Relaxed structures from a DFT study of Ru(acac)(CO)2 adsorbed on Ru(0001) precovered with 15.7 Si per nm²

They can include metastable forms and reference structures, such as a clean host or a free molecule. Learned potentials proposed many of the starting structures, and made any amorphous part.

A slab (C7H7O4Ru101Si25), relaxed in rev-vdW-DF2 with the first 50 atoms held:
144
Lattice="13.5531 0 0 -6.7765 11.7373 0 0 0 27.5" pbc="T T F"
Ru 0 1.565 6
Ru 2.711 1.565 6
Ru 5.421 1.565 6
Ru 8.132 1.565 6
Ru 10.842 1.565 6
Ru -1.355 3.912 6
Ru 1.355 3.912 6
Ru 4.066 3.912 6
Ru 6.777 3.912 6
Ru 9.487 3.912 6
Ru -2.711 6.26 6
Ru 0 6.26 6
Ru 2.711 6.26 6
Ru 5.421 6.26 6
Ru 8.132 6.26 6
Ru -4.066 8.607 6
Ru -1.355 8.607 6
Ru 1.355 8.607 6
Ru 4.066 8.607 6
Ru 6.776 8.607 6
Ru -5.421 10.955 6
Ru -2.711 10.955 6
Ru 0 10.955 6
Ru 2.711 10.955 6
Ru 5.421 10.955 6
Ru 1.355 0.782 8.138
Ru 4.066 0.782 8.138
Ru 6.777 0.782 8.138
Ru 9.487 0.782 8.138
Ru 12.198 0.782 8.138
Ru 0 3.13 8.138
Ru 2.711 3.13 8.138
Ru 5.421 3.13 8.138
Ru 8.132 3.13 8.138
Ru 10.843 3.13 8.138
Ru -1.355 5.477 8.138
Ru 1.355 5.477 8.138
Ru 4.066 5.477 8.138
Ru 6.777 5.477 8.138
Ru 9.487 5.477 8.138
Ru -2.711 7.825 8.138
Ru 0 7.825 8.138
Ru 2.711 7.825 8.138
Ru 5.421 7.825 8.138
Ru 8.132 7.825 8.138
Ru -4.066 10.172 8.138
Ru -1.355 10.172 8.138
Ru 1.355 10.172 8.138
Ru 4.066 10.172 8.138
Ru 6.777 10.172 8.138
Ru 0.011 1.559 10.24
Ru 8.13 1.573 10.238
Ru 10.836 1.566 10.228
Ru 1.347 3.921 10.242
Ru 4.073 3.908 10.246
Ru 9.493 3.914 10.241
Ru 8.116 6.25 10.245
Ru -2.706 6.26 10.248
Ru -4.06 8.604 10.206
Ru 6.763 8.6 10.238
Ru 2.709 10.95 10.211
Ru -5.43 10.963 10.231
Ru -2.708 10.955 10.25
Ru -0.008 10.955 10.234
Ru 5.42 10.954 10.224
Ru 2.713 1.55 10.25
Ru 5.414 1.556 10.256
Ru -1.353 3.917 10.254
Ru 6.78 3.924 10.27
Ru -0.001 6.274 10.286
Ru 2.721 6.254 10.255
Ru 5.429 6.268 10.274
Ru -1.333 8.598 10.274
Ru 1.332 8.593 10.261
Ru 4.087 8.606 10.252
Ru 9.49 0.753 12.345
Ru -2.731 7.851 12.349
Ru 8.157 7.853 12.319
Ru -4.091 10.144 12.308
Ru 4.058 10.201 12.329
Ru 6.802 0.779 12.378
Ru 12.206 0.787 12.373
Ru 0.01 3.116 12.404
Ru 2.705 3.118 12.364
Ru 10.864 3.105 12.404
Ru 1.375 5.468 12.449
Ru 4.069 5.452 12.427
Ru 9.496 5.47 12.396
Ru 2.728 7.819 12.378
Ru -1.334 10.178 12.45
Ru 1.4 10.184 12.364
Ru 6.765 10.188 12.394
Ru 4.051 0.734 12.5
Ru 1.353 0.77 12.461
Ru 5.399 3.104 12.455
Ru 8.181 3.115 12.451
Ru -1.38 5.471 12.473
Ru 6.788 5.511 12.511
Ru 0.011 7.822 12.535
Ru 5.424 7.883 12.559
Si 6.798 3.798 14.234
Si 5.351 1.511 14.335
Si 8.281 1.559 14.34
Si 8.334 6.507 14.304
Si 1.627 8.794 14.33
Si 0.157 10.977 14.265
Si 10.768 1.419 14.354
Si 2.687 1.574 14.416
Si -1.34 3.755 14.449
Si 3.924 3.812 14.41
Si 1.347 3.874 14.421
Si 9.662 3.906 14.4
Si -0.035 5.998 14.383
Si 2.743 6.266 14.389
Si -2.792 6.407 14.366
Si 5.232 6.378 14.378
Si -1.616 8.71 14.359
Si 6.997 8.679 14.356
Si 4.063 8.854 14.417
Si -2.976 10.749 14.356
Si -5.479 10.886 14.4
Si 5.298 11.037 14.375
Si 0.026 1.511 14.46
Si 6.877 5.468 15.795
Si 0.049 7.852 15.893
Ru 6.796 0.692 16.147
C 8.38 0.092 17.032
C -1.1 11.247 17.136
H 3.911 1.539 17.191
O 6.364 2.62 17.289
O 6.953 5.497 17.473
O 2.58 11.41 17.485
O -1.661 10.442 17.751
C 5.33 2.963 17.92
C 4.193 2.007 18.147
C 5.912 5.411 18.33
H 5.363 7.467 18.309
C 5.169 4.281 18.506
H 3.315 2.504 18.575
H 4.514 1.203 18.827
C 5.637 6.69 19.044
H 4.322 4.384 19.184
H 6.555 7.037 19.542
H 4.833 6.588 19.78

A slab (C7H7O4Ru101Si25), relaxed in rev-vdW-DF2 with the first 50 atoms held:
144
Lattice="13.5531 0 0 -6.7765 11.7373 0 0 0 27.5" pbc="T T F"
Ru 0 1.565 6
Ru 2.711 1.565 6
Ru 5.421 1.565 6
Ru 8.132 1.565 6
Ru 10.842 1.565 6
Ru -1.355 3.912 6
Ru 1.355 3.912 6
Ru 4.066 3.912 6
Ru 6.777 3.912 6
Ru 9.487 3.912 6
Ru -2.711 6.26 6
Ru 0 6.26 6
Ru 2.711 6.26 6
Ru 5.421 6.26 6
Ru 8.132 6.26 6
Ru -4.066 8.607 6
Ru -1.355 8.607 6
Ru 1.355 8.607 6
Ru 4.066 8.607 6
Ru 6.776 8.607 6
Ru -5.421 10.955 6
Ru -2.711 10.955 6
Ru 0 10.955 6
Ru 2.711 10.955 6
Ru 5.421 10.955 6
Ru 1.355 0.782 8.138
Ru 4.066 0.782 8.138
Ru 6.777 0.782 8.138
Ru 9.487 0.782 8.138
Ru 12.198 0.782 8.138
Ru 0 3.13 8.138
Ru 2.711 3.13 8.138
Ru 5.421 3.13 8.138
Ru 8.132 3.13 8.138
Ru 10.843 3.13 8.138
Ru -1.355 5.477 8.138
Ru 1.355 5.477 8.138
Ru 4.066 5.477 8.138
Ru 6.777 5.477 8.138
Ru 9.487 5.477 8.138
Ru -2.711 7.825 8.138
Ru 0 7.825 8.138
Ru 2.711 7.825 8.138
Ru 5.421 7.825 8.138
Ru 8.132 7.825 8.138
Ru -4.066 10.172 8.138
Ru -1.355 10.172 8.138
Ru 1.355 10.172 8.138
Ru 4.066 10.172 8.138
Ru 6.777 10.172 8.138
Ru 0.012 1.554 10.235
Ru 8.139 1.578 10.238
Ru 10.841 1.57 10.226
Ru -1.365 3.917 10.246
Ru 4.074 3.895 10.235
Ru 9.49 3.91 10.237
Ru -2.705 6.258 10.245
Ru 8.117 6.253 10.235
Ru -4.061 8.609 10.209
Ru -1.347 8.603 10.246
Ru 6.762 8.601 10.246
Ru 0.005 10.95 10.243
Ru 2.721 10.939 10.217
Ru -5.42 10.965 10.236
Ru -2.709 10.952 10.244
Ru 5.411 10.952 10.236
Ru 2.712 1.56 10.255
Ru 5.409 1.572 10.256
Ru 1.351 3.922 10.254
Ru 6.787 3.897 10.266
Ru 0.004 6.261 10.266
Ru 2.708 6.285 10.264
Ru 5.428 6.269 10.259
Ru 1.35 8.592 10.262
Ru 4.076 8.604 10.281
Ru 9.49 0.765 12.322
Ru 4.062 5.441 12.331
Ru 8.168 7.852 12.317
Ru -4.072 10.155 12.333
Ru 4.061 0.757 12.444
Ru 6.782 0.784 12.361
Ru 12.208 0.792 12.389
Ru -0.013 3.113 12.371
Ru 2.706 3.133 12.405
Ru 10.852 3.112 12.428
Ru 6.803 5.436 12.421
Ru 9.486 5.476 12.389
Ru -2.732 7.848 12.355
Ru -0.04 7.824 12.429
Ru -1.33 10.186 12.422
Ru 1.375 10.211 12.357
Ru 4.058 10.223 12.398
Ru 6.79 10.205 12.361
Ru 1.365 0.776 12.469
Ru 5.442 3.109 12.523
Ru 8.158 3.107 12.464
Ru -1.379 5.472 12.476
Ru 1.35 5.469 12.5
Ru 2.719 7.88 12.606
Ru 5.476 7.88 12.579
Si 5.374 6.182 14.157
Si 2.783 6.209 14.273
Si 8.211 6.422 14.258
Si 1.225 8.734 14.284
Si 7.077 8.721 14.329
Si 4.168 8.784 14.343
Si 8.293 1.306 14.398
Si 10.786 1.466 14.357
Si 2.705 1.614 14.428
Si 4.023 3.75 14.39
Si 1.204 3.798 14.386
Si 9.59 3.966 14.38
Si -0.054 6.152 14.369
Si -2.82 6.365 14.368
Si -1.623 8.687 14.353
Si -2.852 10.802 14.389
Si -5.388 10.876 14.414
Si 0.146 11.048 14.371
Si 5.351 11.065 14.376
Si 5.337 1.339 14.461
Si 0.043 1.442 14.481
Si 6.908 3.312 14.513
Si -1.38 3.796 14.453
Si 6.854 5.297 15.856
O 4.028 8.573 15.972
Si -0.103 7.864 16.101
Ru 4.17 5.468 16.175
C 4.53 7.559 16.942
C 2.492 5.311 17.055
H -4.413 7.733 17.218
C 5.949 7.952 17.257
O 7.235 5.887 17.383
H 6.042 9.034 17.422
C 7.08 7.261 17.531
C 4.909 4.372 17.569
O 1.519 5.185 17.663
H 2.615 7.751 17.969
C 8.351 7.908 17.971
H 8.226 8.988 18.116
C 3.688 7.83 18.19
O 5.216 3.64 18.409
H 3.882 8.854 18.558
H 8.702 7.453 18.91
H 3.946 7.119 18.987

A slab (C7H7O4Ru101Si25), relaxed in rev-vdW-DF2 with the first 50 atoms held:
144
Lattice="13.5531 0 0 -6.7765 11.7373 0 0 0 27.5" pbc="T T F"
Ru 0 1.565 6
Ru 2.711 1.565 6
Ru 5.421 1.565 6
Ru 8.132 1.565 6
Ru 10.842 1.565 6
Ru -1.355 3.912 6
Ru 1.355 3.912 6
Ru 4.066 3.912 6
Ru 6.777 3.912 6
Ru 9.487 3.912 6
Ru -2.711 6.26 6
Ru 0 6.26 6
Ru 2.711 6.26 6
Ru 5.421 6.26 6
Ru 8.132 6.26 6
Ru -4.066 8.607 6
Ru -1.355 8.607 6
Ru 1.355 8.607 6
Ru 4.066 8.607 6
Ru 6.776 8.607 6
Ru -5.421 10.955 6
Ru -2.711 10.955 6
Ru 0 10.955 6
Ru 2.711 10.955 6
Ru 5.421 10.955 6
Ru 1.355 0.782 8.138
Ru 4.066 0.782 8.138
Ru 6.777 0.782 8.138
Ru 9.487 0.782 8.138
Ru 12.198 0.782 8.138
Ru 0 3.13 8.138
Ru 2.711 3.13 8.138
Ru 5.421 3.13 8.138
Ru 8.132 3.13 8.138
Ru 10.843 3.13 8.138
Ru -1.355 5.477 8.138
Ru 1.355 5.477 8.138
Ru 4.066 5.477 8.138
Ru 6.777 5.477 8.138
Ru 9.487 5.477 8.138
Ru -2.711 7.825 8.138
Ru 0 7.825 8.138
Ru 2.711 7.825 8.138
Ru 5.421 7.825 8.138
Ru 8.132 7.825 8.138
Ru -4.066 10.172 8.138
Ru -1.355 10.172 8.138
Ru 1.355 10.172 8.138
Ru 4.066 10.172 8.138
Ru 6.777 10.172 8.138
Ru 0.006 1.56 10.247
Ru 2.72 1.559 10.242
Ru 5.402 1.561 10.244
Ru 8.142 1.572 10.238
Ru 10.845 1.573 10.226
Ru 4.067 3.909 10.24
Ru 9.497 3.913 10.24
Ru -4.067 8.604 10.209
Ru -0.004 10.948 10.226
Ru 2.713 10.947 10.207
Ru -5.424 10.952 10.234
Ru -2.71 10.959 10.242
Ru 5.422 10.959 10.23
Ru -1.354 3.916 10.26
Ru 1.34 3.919 10.25
Ru 6.781 3.917 10.272
Ru 8.106 6.249 10.254
Ru -2.698 6.258 10.251
Ru -0.007 6.277 10.293
Ru 2.719 6.26 10.25
Ru 5.434 6.266 10.279
Ru -1.327 8.598 10.257
Ru 1.331 8.598 10.257
Ru 4.088 8.601 10.256
Ru 6.761 8.602 10.252
Ru 6.775 0.772 12.341
Ru 9.504 0.751 12.344
Ru 8.157 7.849 12.342
Ru -2.726 7.867 12.314
Ru -4.077 10.148 12.325
Ru 4.055 10.196 12.32
Ru 1.377 0.76 12.387
Ru 12.208 0.796 12.41
Ru 0.016 3.101 12.448
Ru 2.703 3.127 12.385
Ru 5.406 3.104 12.417
Ru 10.869 3.096 12.403
Ru 1.364 5.476 12.426
Ru 4.064 5.453 12.413
Ru 9.48 5.496 12.39
Ru 2.72 7.825 12.378
Ru -1.337 10.188 12.397
Ru 1.386 10.197 12.351
Ru 6.765 10.185 12.417
Ru 4.059 0.75 12.509
Ru 8.143 3.1 12.457
Ru -1.387 5.484 12.542
Ru 6.78 5.465 12.508
Ru 0.01 7.852 12.577
Ru 5.424 7.871 12.595
Si 9.538 3.961 14.224
Si 8.182 1.332 14.319
Si -2.833 6.531 14.325
Si 8.287 6.458 14.337
Si 1.633 8.852 14.338
Si 0.097 10.973 14.334
Si 0.194 1.345 14.444
Si 10.726 1.417 14.371
Si 2.73 1.634 14.415
Si 6.758 3.43 14.377
Si -1.265 3.823 14.383
Si 3.983 3.827 14.389
Si 1.331 3.914 14.436
Si 0.014 6.079 14.387
Si 2.743 6.275 14.373
Si 5.247 6.309 14.368
Si 6.985 8.668 14.383
Si -1.65 8.761 14.354
Si 4.044 8.847 14.41
Si -5.411 10.826 14.385
Si -2.912 10.815 14.402
Si 5.24 11.032 14.366
Si 5.387 1.343 14.477
Si 6.836 5.28 15.757
Si 0.041 7.941 15.886
Ru 10.835 3.219 16.159
C -2.328 4.811 17.132
C 11.976 2.134 17.241
O 8.853 3.211 17.199
O 6.744 5.076 17.434
H 9.431 0.741 17.47
H 7.699 0.27 17.562
H 4.125 4.55 17.642
C 8.068 2.384 17.718
O -2.002 5.725 17.759
O 12.674 1.479 17.889
C 8.468 0.955 17.951
C 6.146 4.006 18.018
C 6.741 2.782 18.146
C 4.765 4.29 18.503
H 6.143 2.008 18.629
H 8.552 0.771 19.035
H 4.326 3.433 19.027
H 4.778 5.167 19.168

A slab (C7H7O4Ru101Si25), relaxed in rev-vdW-DF2 with the first 50 atoms held:
144
Lattice="13.5531 0 0 -6.7765 11.7373 0 0 0 27.5" pbc="T T F"
Ru 0 1.565 6
Ru 2.711 1.565 6
Ru 5.421 1.565 6
Ru 8.132 1.565 6
Ru 10.842 1.565 6
Ru -1.355 3.912 6
Ru 1.355 3.912 6
Ru 4.066 3.912 6
Ru 6.777 3.912 6
Ru 9.487 3.912 6
Ru -2.711 6.26 6
Ru 0 6.26 6
Ru 2.711 6.26 6
Ru 5.421 6.26 6
Ru 8.132 6.26 6
Ru -4.066 8.607 6
Ru -1.355 8.607 6
Ru 1.355 8.607 6
Ru 4.066 8.607 6
Ru 6.776 8.607 6
Ru -5.421 10.955 6
Ru -2.711 10.955 6
Ru 0 10.955 6
Ru 2.711 10.955 6
Ru 5.421 10.955 6
Ru 1.355 0.782 8.138
Ru 4.066 0.782 8.138
Ru 6.777 0.782 8.138
Ru 9.487 0.782 8.138
Ru 12.198 0.782 8.138
Ru 0 3.13 8.138
Ru 2.711 3.13 8.138
Ru 5.421 3.13 8.138
Ru 8.132 3.13 8.138
Ru 10.843 3.13 8.138
Ru -1.355 5.477 8.138
Ru 1.355 5.477 8.138
Ru 4.066 5.477 8.138
Ru 6.777 5.477 8.138
Ru 9.487 5.477 8.138
Ru -2.711 7.825 8.138
Ru 0 7.825 8.138
Ru 2.711 7.825 8.138
Ru 5.421 7.825 8.138
Ru 8.132 7.825 8.138
Ru -4.066 10.172 8.138
Ru -1.355 10.172 8.138
Ru 1.355 10.172 8.138
Ru 4.066 10.172 8.138
Ru 6.777 10.172 8.138
Ru 0.013 1.553 10.238
Ru 8.129 1.588 10.239
Ru 10.846 1.592 10.239
Ru 1.356 3.923 10.236
Ru 4.077 3.903 10.25
Ru 8.132 6.246 10.249
Ru 2.714 6.254 10.245
Ru 5.415 6.273 10.247
Ru -4.066 8.595 10.195
Ru 4.089 8.608 10.247
Ru 6.768 8.596 10.247
Ru 2.709 10.949 10.205
Ru -5.424 10.961 10.225
Ru -2.708 10.966 10.244
Ru -0.007 10.952 10.228
Ru 5.418 10.955 10.23
Ru 2.724 1.549 10.252
Ru 5.415 1.559 10.25
Ru -1.37 3.892 10.262
Ru 6.797 3.91 10.27
Ru 9.497 3.917 10.293
Ru -2.724 6.25 10.251
Ru -0.002 6.277 10.275
Ru -1.332 8.598 10.266
Ru 1.331 8.593 10.258
Ru 9.5 0.747 12.29
Ru 8.151 7.849 12.343
Ru -2.729 7.87 12.329
Ru -4.088 10.147 12.292
Ru 4.054 10.196 12.334
Ru 1.367 0.762 12.442
Ru 6.792 0.766 12.366
Ru 12.221 0.774 12.386
Ru 0.04 3.107 12.368
Ru 2.716 3.122 12.373
Ru -1.353 5.462 12.371
Ru 4.068 5.459 12.419
Ru 6.753 5.503 12.378
Ru 2.729 7.814 12.352
Ru -1.346 10.169 12.415
Ru 1.402 10.178 12.362
Ru 6.769 10.184 12.384
Ru 5.417 3.114 12.469
Ru 1.36 5.474 12.455
Ru 4.061 0.738 12.562
Ru 8.143 3.111 12.632
Ru 10.915 3.09 12.61
Ru 9.492 5.521 12.586
Ru 0.001 7.819 12.552
Ru 5.418 7.873 12.569
Si 0.084 10.882 14.241
Si 8.258 1.341 14.277
Si 10.727 1.264 14.341
Si 9.592 3.922 14.334
Si 6.699 4.019 14.296
Si 8.022 6.41 14.294
Si -2.678 6.468 14.296
Si 1.691 8.782 14.315
Si 5.423 1.531 14.371
Si 2.697 1.624 14.435
Si 3.985 3.822 14.418
Si 1.419 3.929 14.399
Si -0.15 5.962 14.375
Si 2.705 6.262 14.386
Si 5.182 6.379 14.405
Si 6.98 8.68 14.374
Si -1.679 8.763 14.381
Si 4.107 8.862 14.444
Si -5.449 10.822 14.385
Si -2.999 10.773 14.368
Si 5.351 11.005 14.384
Si 0.118 1.375 14.482
Si -1.114 3.578 14.487
Si 0.061 7.863 15.809
O 9.459 3.861 16
Ru 6.867 0.545 16.14
Si 6.646 5.544 16.15
H -1.73 4.687 17.041
C 1.488 11.286 16.954
O 7.413 2.437 17.103
H -2.844 6.056 17.054
C -1.329 11.573 17.228
C 9.766 4.151 17.267
O 2.351 10.651 17.393
C -2.646 5.074 17.518
O -2.149 11.1 17.892
C 8.004 2.624 18.197
C 9.066 3.585 18.304
H -2.476 5.204 18.593
H 6.611 1.455 19.337
H 9.414 3.832 19.307
C 7.643 1.821 19.416
H 8.311 0.947 19.491
H 7.768 2.411 20.333
